Relaxed crystal structures

WO2Br2 (Cc), relaxed in r2SCAN+rVV10:
{"group": "Cc", "cell": {"a": 15.642, "b": 3.858, "c": 7.573, "beta": 103.96}, "sites": [["W", "4a", 0, 0.057, 0.264], ["O", "4a", 0, -0.0064, -0.0011], ["O", "4a", 0, 0.5122, 0.25], ["Br", "4a", 0.1605, 0.992, 0.3163], ["Br", "4a", 0.8395, 0.9918, 0.1564]]}

WOCl3 (Imm2), relaxed in r2SCAN+rVV10:
{"group": "Imm2", "cell": {"a": 9.855, "b": 12.023, "c": 3.778}, "sites": [["W", "4c", 0.1513, 0, 0.027], ["O", "4c", 0.1383, 0, 0.4983], ["Cl", "4d", 0, 0.1597, -0.011], ["Cl", "8e", 0.3195, 0.1313, -0.0128]]}

WOI3 (Immm), relaxed in r2SCAN+rVV10:
{"group": "Immm", "cell": {"a": 3.775, "b": 11.275, "c": 14.125}, "sites": [["W", "4g", 0, 0.1386, 0], ["O", "4h", 0, 0.3672, 0.5], ["I", "4i", 0, 0, 0.1588], ["I", "8l", 0, 0.3205, 0.1278]]}

WOBr3 (Immm), relaxed in r2SCAN+rVV10:
{"group": "Immm", "cell": {"a": 3.747, "b": 10.436, "c": 12.915}, "sites": [["W", "4g", 0, 0.1462, 0], ["O", "4h", 0, 0.3651, 0.5], ["Br", "4i", 0, 0, 0.1601], ["Br", "8l", 0, 0.3201, 0.1295]]}

WOBr3 (Immm), relaxed in r2SCAN+D4:
{"group": "Immm", "cell": {"a": 3.751, "b": 10.493, "c": 13.083}, "sites": [["W", "4g", 0, 0.1459, 0], ["O", "4h", 0, 0.3653, 0.5], ["Br", "4i", 0, 0, 0.158], ["Br", "8l", 0, 0.3186, 0.128]]}

WOBr3 (C2/m), relaxed in r2SCAN+rVV10:
{"group": "C2/m", "cell": {"a": 13.694, "b": 3.749, "c": 11.382, "beta": 121.57}, "sites": [["W", "4i", 0.0947, 0, 0.1533], ["O", "4i", 0.412, 0, 0.8589], ["Br", "4i", 0.1058, 0, 0.3763], ["Br", "4i", 0.1214, 0, 0.9458], ["Br", "4i", 0.3073, 0, 0.2903]]}

WOBr3 (C2/m), relaxed in r2SCAN+rVV10:
{"group": "C2/m", "cell": {"a": 19.857, "b": 3.746, "c": 7.423, "beta": 109.82}, "sites": [["W", "4i", -0.0795, 0, -0.0232], ["O", "4i", -0.0732, 0.5, -0.0213], ["Br", "4i", 0.0262, 0, 0.2939], ["Br", "4i", -0.1534, 0, 0.1855], ["Br", "4i", -0.1942, 0, -0.2924]]}

W2O3Br4 (C2/m), relaxed in r2SCAN+rVV10:
{"group": "C2/m", "cell": {"a": 16.069, "b": 3.756, "c": 6.59, "beta": 97.06}, "sites": [["W", "4i", 0.0388, 0, 0.2788], ["O", "2a", 0, 0, 0], ["O", "4i", 0.4652, 0, 0.7056], ["Br", "4i", 0.116, 0, 0.6499], ["Br", "4i", 0.1833, 0, 0.1847]]}

WMoO6 (R3), relaxed in r2SCAN+rVV10:
{"group": "R3", "cell": {"a": 5.161, "c": 13.362}, "sites": [["W", "3a", 0, 0, 0], ["Mo", "3a", 0, 0, 0.4996], ["O", "9b", 0.0017, 0.5889, 0.7711], ["O", "9b", 0.0027, 0.4112, 0.2708]]}

WOBr3 (P-1), relaxed in r2SCAN+rVV10:
{"group": "P-1", "cell": {"a": 3.751, "b": 7.096, "c": 11.379, "alpha": 120.36, "beta": 90.07, "gamma": 74.73}, "sites": [["W", "2i", -0.0861, 0.1894, 0.1533], ["O", "2i", 0.4135, 0.176, 0.1412], ["Br", "2i", -0.1067, 0.2116, 0.3764], ["Br", "2i", -0.1214, 0.2428, 0.9457], ["Br", "2i", -0.3074, 0.6146, 0.2903]]}
